Relaxed crystal structures

BaSeS (C2), relaxed in r2SCAN+rVV10:
{"group": "C2", "cell": {"a": 9.537, "b": 4.837, "c": 9.193, "beta": 118.15}, "sites": [["Ba", "2a", 0, 0.136, 0], ["Ba", "2b", 0, 0.8612, 0.5], ["S", "4c", 0.1557, 0.3662, 0.7739], ["Se", "4c", 0.3388, 0.1419, 0.7257]]}

Ba2SeS3 (P1), relaxed in r2SCAN+rVV10:
{"group": "P1", "cell": {"a": 5.325, "b": 5.262, "c": 9.107, "alpha": 114.79, "beta": 115.33, "gamma": 53.79}, "sites": [["Ba", "1a", 0.8587, 0.139, 0.2458], ["Ba", "1a", 0.1435, 0.8598, 0.7553], ["S", "1a", 0.8131, 0.5134, 0.0209], ["S", "1a", 0.1921, 0.4855, 0.9806], ["S", "1a", 0.5246, 0.788, 0.5271], ["Se", "1a", 0.4833, 0.1976, 0.4742]]}

Ba2Se3S (Fmm2), relaxed in r2SCAN+rVV10:
{"group": "Fmm2", "cell": {"a": 9.249, "b": 8.405, "c": 9.314}, "sites": [["Ba", "8b", 0.25, 0.25, 0.25], ["Se", "8d", 0.1292, 0, 0.9979], ["Se", "4a", 0, 0, 0.6099], ["S", "4a", 0, 0, 0.3663]]}
